Relaxed structures from a DFT study of these cases:
- an O vacancy with added F near the interface of amorphous Al2O3 on amorphous InGaZn4O7
- an O vacancy near the interface of amorphous Al2O3 on amorphous InGaZn4O7

They can include metastable forms and reference structures, such as a clean host or a free molecule. Learned potentials proposed many of the starting structures, and made any amorphous part.

A periodic cell (Al52FGa11In11O154Zn44, charge +1), relaxed in r2SCAN:
273
Lattice="11 0 0 0 11 0 0 0 25.5228" pbc="T T T"
O 2.178 0.327 0.017
Zn 3.574 4.402 0.045
Al 3.62 1.36 0.062
Zn 0.556 1.337 0.217
O 5.524 3.896 0.169
O 8.559 7.753 0.175
Al 10.685 4.582 0.359
Zn 2.248 6.972 0.382
Zn 10.516 7.902 0.432
Zn 5.089 8.638 0.392
Ga 6.645 0.506 0.523
O 7.005 9.736 0.592
In 7.56 5.816 0.658
O 3.207 8.843 0.799
Zn 8.619 2.314 1.425
O 2.996 5.603 1.445
O 6.017 7.197 1.437
O 3.959 1.88 1.719
O 10.421 1.564 1.843
O 6.876 1.374 2.131
O 7.76 3.995 2.067
O 10.852 4.478 2.149
O 0.874 7.606 2.085
In 7.747 8.454 2.129
In 5.702 3.203 2.278
Zn 4.464 6.524 2.387
Zn 1.357 5.704 2.584
O 8.719 6.614 2.577
Zn 2.36 8.896 2.639
Zn 10.712 10.902 2.804
O 9.537 9.368 2.972
Ga 3.054 0.957 3.064
O 1.673 10.684 3.053
Zn 0.333 2.785 3.173
O 4.879 4.886 3.334
Zn 10.478 7.674 3.51
In 8.942 4.827 3.646
O 3.8 7.908 3.632
O 6.951 9.57 3.675
O 2.159 2.436 3.816
O 4.41 10.982 3.829
Zn 6.32 0.615 3.851
O 5.471 2.513 4.399
O 1.95 5.468 4.452
Zn 5.253 8.968 4.461
Ga 8.652 10.01 4.62
O 10.199 3.377 4.713
In 3.432 3.852 4.661
O 10.288 0.166 4.805
Zn 5.73 5.777 4.845
O 0.943 8.385 4.826
O 9.952 6.322 5.064
Zn 2.618 7.296 5.086
Zn 1.056 10.339 5.174
O 7.558 5.032 5.276
O 7.667 0.433 5.366
O 6.348 7.392 5.618
Zn 4.324 0.562 5.699
In 0.376 4.839 5.752
O 8.918 8.65 5.845
Zn 9.433 1.577 5.907
Ga 8.128 6.868 5.94
O 4.634 4.68 6.105
O 2.459 0.278 6.16
In 6.451 3.266 6.169
O 5.033 9.765 6.232
In 10.78 7.974 6.571
O 1.828 3.593 6.665
O 3.274 7.714 6.848
Zn 6.647 10.774 6.91
Zn 1.51 1.664 6.987
O 5.432 1.468 7.064
O 8.21 2.498 7.122
Zn 5.359 8.143 7.274
O 0.577 6.188 7.437
Zn 2.868 9.621 7.371
O 0.817 9.5 7.457
O 10.715 1.491 7.6
O 8.697 6.869 7.772
Zn 4.666 5.128 7.987
O 6.234 4.041 8.212
Zn 2.336 6.829 8.244
O 6.766 9.588 8.429
Zn 9.69 2.886 8.511
Ga 1.955 3.846 8.515
Zn 4.216 1.203 8.556
O 5.555 6.755 8.615
Zn 0.083 10.838 8.62
Zn 6.966 2.32 8.733
O 2.565 2.151 8.92
Zn 7.266 5.629 8.86
Zn 10.214 5.75 8.906
O 3.822 10.336 8.911
O 3.101 5.126 9.155
In 8.366 8.497 9.18
O 8.777 4.485 9.336
O 0.371 4.033 9.398
O 9.544 10.141 9.688
O 5.667 1.423 9.934
O 2.359 7.699 9.906
O 8.537 2.049 10.038
Zn 5.682 10.268 10.046
O 10.38 7.166 10.241
O 1.191 10.961 10.25
Zn 5.554 7.483 10.403
O 7.485 7.065 10.474
In 2.883 9.594 10.714
Ga 8.577 0.382 10.785
In 2.14 1.696 10.978
Ga 8.408 3.68 11.053
Ga 1.02 7.292 11.053
Zn 3.302 5.074 11.172
O 4.79 8.922 11.212
O 6.577 3.963 11.331
Zn 0.344 4.391 11.34
O 7.187 10.38 11.306
Ga 5.405 2.491 11.383
Zn 10.825 10.052 11.404
O 3.718 3.23 11.592
Zn 8.969 6.962 11.745
O 9.559 4.95 11.842
O 3.454 0.337 11.851
O 1.632 5.772 12.044
O 1.142 8.815 12.066
O 9.765 0.446 12.178
O 0.725 2.681 12.157
F 4.845 6.012 12.272
O 9.312 8.636 12.694
O 8.431 2.663 12.85
Zn 6.667 5.226 12.786
Zn 7.687 9.614 12.974
O 5.64 1.625 13.113
Ga 10.169 2.008 13.127
Al 4.123 0.518 13.44
O 8.02 6.245 13.665
Zn 10.937 8.602 13.688
Zn 9.667 5.257 13.793
O 2.912 7.475 13.908
Zn 4.295 3.281 14.001
Al 1.86 6.042 14.002
Ga 7.104 2.405 14.091
Zn 1.581 2.64 14.141
O 2.708 4.447 14.206
O 0.13 6.67 14.211
O 3.233 1.677 14.338
O 6.179 4.072 14.334
Zn 4.712 6.965 14.269
O 6.219 8.155 14.299
O 0.201 1.225 14.386
O 10.504 3.693 14.385
O 4.185 9.995 14.386
O 7.157 10.529 14.597
O 1.183 9.61 14.826
Al 2.803 8.937 14.894
Al 7.624 7.3 15.051
Al 5.73 9.707 15.304
Al 0.327 10.991 15.545
O 7.774 1.842 15.718
O 4.385 5.786 15.876
O 1.737 5.973 15.948
O 9.124 7.772 15.892
O 9.677 10.394 15.94
Al 8.078 0.131 15.956
Al 10.726 3.738 16.112
Al 2.888 4.451 16.1
Al 5.927 4.713 16.09
Al 0.091 6.721 16.053
O 1.477 3.23 16.232
O 4.587 3.311 16.17
O 6.879 6.316 16.293
O 3.188 8.382 16.544
O 5.328 0.148 16.576
O 10.064 5.373 16.579
O 6.45 8.915 16.755
O 7.407 4.084 16.988
Al 9.756 8.975 17.003
O 0.887 0.503 17.051
Al 4.819 1.794 17.084
O 0.349 8.192 17.085
O 9.844 2.792 17.241
Al 3.528 6.532 17.402
Al 1.598 1.971 17.514
Al 7.952 2.443 17.536
Al 8.508 5.352 17.543
O 7.744 0.089 17.73
Al 1.937 8.665 17.825
O 3.274 1.532 17.918
O 3.088 4.779 17.859
Al 6.452 7.48 17.86
Al 6.095 10.278 18.025
O 6.141 2.318 18.195
O 5.052 6.522 18.396
O 7.798 6.602 18.606
O 2.458 7.222 18.629
O 9.457 9.438 18.685
O 2.242 10.047 18.831
O 1.101 2.963 18.883
O 8.77 1.921 19.146
Al 10.195 3.073 19.103
O 9.185 4.577 19.086
O 5.954 8.823 19.098
Al 8.951 0.159 19.275
Al 3.339 0.362 19.258
O 5.094 0.146 19.358
Al 2.517 4.204 19.426
Al 5.741 3.094 19.715
O 6.466 4.687 20.046
O 3.933 3.127 20.064
O 1.16 5.296 20.055
Al 5.21 5.931 20.076
O 0.737 8.419 20.13
Al 10.008 8.503 20.075
Al 8.213 5.612 20.169
O 10.677 0.259 20.258
Al 2.04 6.97 20.339
Al 1.192 10.148 20.422
O 9.37 6.983 20.486
O 3.58 5.6 20.621
Al 5.027 8.655 20.601
O 7.743 10.803 20.564
O 2.441 0.44 20.789
Al 6.102 0.364 20.917
O 10.564 3.03 20.933
O 3.296 8.355 20.992
O 5.88 2.09 21.154
O 5.853 7.163 21.189
Al 0.604 4.361 21.419
Al 10.749 1.434 21.677
O 9.526 9.192 21.65
O 5.288 9.989 21.689
Al 4.211 2.661 21.837
O 2.222 3.748 22.049
O 8.377 5.545 22.037
O 1.833 6.639 22.142
Al 9.033 7.295 22.205
Al 8.403 10.483 22.235
O 0.953 10.073 22.357
O 9.234 1.131 22.522
Al 3.297 5.348 22.512
Al 2.349 0.328 22.588
O 3.954 1.163 22.769
O 4.719 4.102 22.806
Al 2.966 8.082 22.766
O 1.066 1.622 22.946
O 6.831 0.338 22.987
O 10.806 4.802 22.961
O 7.632 7.946 23.007
Al 5.975 7.225 23.091
O 4.21 6.845 23.163
Al 8.971 4.573 23.346
O 10.439 7.496 23.29
O 7.56 3.381 23.401
Al 10.618 9.316 23.383
Al 5.059 10.575 23.409
O 3.251 9.86 23.508
Al 7.903 1.664 23.559
Al 0.825 6.355 23.668
Al 1.648 3.269 23.786
O 8.96 9.953 23.902
Al 6.043 4.219 23.995
O 2.284 5.096 24.091
O 5.757 8.874 24.109
O 6.533 5.885 24.21
O 1.937 7.87 24.239
Al 7.698 8.892 24.564
O 3.028 2.744 24.768
Al 2.12 9.579 25.033
O 5.048 0.425 25.097
O 0.399 3.163 25.12
O 9.08 4.735 25.129
O 0.296 9.548 25.095
O 8.018 1.477 25.285
O 0.346 6.145 25.435

A periodic cell (Al52FGa11In11O154Zn44, charge +1), relaxed in HSE06:
273
Lattice="11 0 0 0 11 0 0 0 25.5228" pbc="T T T"
Al 3.628 1.345 0.022
Zn 3.581 4.384 0.03
Zn 0.563 1.34 0.157
O 5.525 3.88 0.154
O 8.57 7.764 0.167
Al 10.697 4.591 0.319
Zn 2.273 6.949 0.315
Zn 10.53 7.907 0.404
Zn 5.1 8.639 0.358
Ga 6.653 0.5 0.491
In 7.584 5.834 0.648
O 7.011 9.731 0.566
O 3.208 8.83 0.756
Zn 8.627 2.307 1.391
O 3.008 5.611 1.416
O 6.023 7.206 1.415
O 3.971 1.862 1.681
O 10.441 1.561 1.807
O 7.779 3.989 2.045
O 6.882 1.361 2.099
O 10.877 4.483 2.102
O 0.867 7.606 2.091
In 7.751 8.457 2.103
In 5.736 3.195 2.243
Zn 4.472 6.526 2.363
Zn 1.368 5.71 2.546
O 8.674 6.598 2.555
Zn 2.369 8.89 2.577
Zn 10.687 10.905 2.763
Ga 3.068 0.965 3.026
O 9.535 9.358 2.961
O 1.68 10.686 3.025
Zn 0.338 2.802 3.139
O 4.886 4.873 3.29
Zn 10.487 7.685 3.515
In 8.939 4.826 3.624
O 3.798 7.916 3.609
O 6.963 9.581 3.638
O 4.399 0.017 3.847
Zn 6.319 0.642 3.849
O 2.183 2.439 3.789
O 5.551 2.537 4.352
O 1.959 5.465 4.432
Zn 5.28 8.957 4.418
In 3.448 3.864 4.592
Ga 8.645 9.996 4.605
O 10.214 3.414 4.669
O 10.279 0.16 4.777
Zn 5.772 5.711 4.815
O 0.938 8.405 4.859
O 9.955 6.332 5.03
Zn 1.077 10.362 5.047
Zn 2.614 7.311 5.061
O 7.587 5.007 5.277
O 7.667 0.403 5.377
O 6.36 7.361 5.549
Zn 4.248 0.469 5.729
In 0.382 4.842 5.72
O 8.922 8.644 5.836
Zn 9.403 1.512 5.946
Ga 8.138 6.855 5.907
O 4.632 4.638 6.061
O 2.386 0.192 6.216
In 6.444 3.216 6.164
O 5.064 9.726 6.198
In 10.774 7.975 6.572
O 1.764 3.563 6.671
O 3.236 7.704 6.848
Zn 6.612 10.769 6.918
O 5.364 1.444 7.032
Zn 1.477 1.639 7.008
O 8.184 2.463 7.141
Zn 5.293 8.077 7.171
O 0.539 6.166 7.411
Zn 2.77 9.577 7.45
O 10.678 1.438 7.62
O 8.683 6.87 7.749
O 0.778 9.353 7.668
Zn 4.651 5.093 7.944
O 6.229 4.034 8.179
Zn 2.275 6.813 8.243
Ga 1.924 3.811 8.511
O 5.57 6.734 8.523
O 6.749 9.642 8.485
Zn 4.208 1.191 8.577
Zn 9.68 2.85 8.552
Zn 0.03 10.806 8.666
Zn 6.971 2.352 8.774
Zn 7.289 5.612 8.806
O 2.529 2.11 8.911
Zn 10.221 5.728 8.932
O 3.84 10.294 8.953
O 3.083 5.1 9.093
In 8.339 8.505 9.111
O 0.366 4.017 9.424
O 8.768 4.468 9.356
O 9.477 10.124 9.721
O 5.659 1.438 9.941
O 2.415 7.668 9.919
O 8.518 2.046 10.084
Zn 5.682 10.302 10.095
O 10.438 7.118 10.27
Zn 5.561 7.443 10.277
O 1.152 10.96 10.289
O 7.502 7.111 10.426
In 2.812 9.601 10.686
Ga 8.531 0.374 10.828
In 2.129 1.679 10.995
Ga 8.402 3.684 11.1
Zn 3.301 5.039 11.118
Ga 1.07 7.26 11.072
O 4.741 8.8 11.272
Ga 5.393 2.497 11.405
O 6.576 3.95 11.376
Zn 0.352 4.396 11.386
Zn 10.756 9.979 11.426
O 7.126 10.42 11.404
O 3.688 3.193 11.498
Zn 8.972 6.979 11.725
O 3.49 0.297 11.81
O 9.559 4.949 11.864
F 4.907 6.074 11.983
O 1.185 8.808 12.044
O 1.694 5.759 12.053
O 9.747 0.434 12.188
O 0.708 2.66 12.152
O 9.406 8.667 12.654
O 8.434 2.654 12.895
Zn 6.613 5.223 12.853
Zn 7.772 9.632 13.046
O 5.612 1.651 13.137
Ga 10.167 1.985 13.132
Zn 4.736 8.045 13.051
Al 4.108 0.537 13.413
O 8.014 6.277 13.638
Zn 0.018 8.588 13.708
Zn 9.695 5.314 13.815
O 3.039 7.537 13.882
Ga 7.11 2.395 14.14
Zn 4.302 3.239 14.124
Al 2.024 6.075 14.059
O 6.361 8.36 14.117
Zn 1.55 2.701 14.159
O 2.733 4.433 14.236
O 0.238 6.682 14.237
O 3.164 1.653 14.274
O 4.24 9.979 14.331
O 0.182 1.249 14.417
O 10.534 3.74 14.4
O 6.184 4.059 14.367
O 7.215 10.679 14.624
O 1.245 9.637 14.838
Al 7.57 7.346 15.009
Al 2.851 8.921 14.967
Al 5.802 9.799 15.288
Al 0.372 0.011 15.563
O 7.808 1.9 15.786
O 9.06 7.831 15.853
Al 8.142 0.194 16.005
O 4.339 5.684 16.02
O 1.826 6.014 15.987
O 9.72 10.424 15.964
Al 10.763 3.78 16.121
Al 5.896 4.784 16.085
Al 0.194 6.721 16.069
O 4.589 3.237 16.174
Al 2.957 4.439 16.161
O 6.788 6.392 16.229
O 1.495 3.261 16.265
O 5.331 0.163 16.569
O 10.113 5.427 16.592
O 3.189 8.421 16.601
O 6.403 8.913 16.705
O 7.403 4.174 16.99
Al 9.742 8.972 16.982
O 0.914 0.549 17.06
Al 4.845 1.784 17.139
O 0.343 8.199 17.073
O 9.849 2.89 17.258
Al 3.519 6.484 17.425
Al 1.624 2.005 17.543
Al 7.966 2.55 17.544
Al 8.572 5.361 17.564
O 7.744 0.025 17.74
Al 6.426 7.46 17.802
Al 1.93 8.654 17.849
O 3.064 4.728 17.94
O 3.289 1.535 17.953
Al 6.097 10.252 17.997
O 6.175 2.35 18.215
O 5.033 6.552 18.439
O 7.792 6.602 18.562
O 2.427 7.194 18.629
O 9.488 9.44 18.674
O 2.226 10.043 18.843
O 1.097 2.946 18.931
O 8.794 1.909 19.099
Al 10.205 3.078 19.115
O 9.179 4.582 19.112
O 5.976 8.819 19.074
O 5.101 0.143 19.329
Al 8.951 0.149 19.251
Al 3.339 0.342 19.26
Al 2.515 4.187 19.498
Al 5.748 3.106 19.732
O 3.952 3.112 20.108
O 6.46 4.699 20.059
O 1.142 5.296 20.072
Al 5.197 5.934 20.086
O 0.737 8.416 20.138
Al 10.011 8.513 20.067
Al 8.184 5.634 20.159
O 10.68 0.259 20.261
Al 2.033 6.958 20.335
Al 1.186 10.15 20.423
O 9.331 7.009 20.465
O 3.576 5.58 20.637
Al 5.046 8.644 20.571
O 7.761 10.806 20.556
O 2.451 0.426 20.79
Al 6.115 0.351 20.876
O 10.539 3.031 20.949
O 3.319 8.334 20.971
O 5.911 2.075 21.153
O 5.862 7.161 21.189
Al 0.575 4.365 21.423
O 9.53 9.195 21.646
Al 10.753 1.429 21.67
O 5.3 9.988 21.656
Al 4.263 2.635 21.849
O 2.192 3.765 22.04
O 8.378 5.556 22.023
O 1.841 6.64 22.134
Al 9.032 7.303 22.189
Al 8.414 10.49 22.224
O 0.954 10.08 22.354
O 9.241 1.13 22.52
Al 3.29 5.338 22.506
Al 2.356 0.323 22.578
Al 2.984 8.071 22.738
O 3.965 1.151 22.77
O 4.719 4.085 22.817
O 1.074 1.618 22.934
O 6.842 0.328 22.977
O 10.791 4.824 22.957
O 7.638 7.938 23.005
Al 5.982 7.22 23.08
O 4.218 6.83 23.158
Al 8.962 4.59 23.334
O 10.44 7.499 23.269
O 7.564 3.386 23.392
Al 10.621 9.315 23.361
Al 5.072 10.565 23.378
Al 7.902 1.665 23.534
O 3.263 9.849 23.476
Al 0.82 6.361 23.639
Al 1.652 3.27 23.763
O 8.969 9.951 23.889
Al 6.051 4.221 23.994
O 2.288 5.096 24.084
O 5.763 8.872 24.08
O 6.541 5.882 24.211
O 1.938 7.876 24.201
Al 7.707 8.892 24.546
O 3.015 2.734 24.757
Al 2.125 9.572 24.99
O 5.057 0.41 25.073
O 0.395 3.169 25.081
O 9.084 4.75 25.114
O 0.304 9.546 25.072
O 8.017 1.477 25.258
O 0.358 6.157 25.411
O 2.185 0.317 25.502
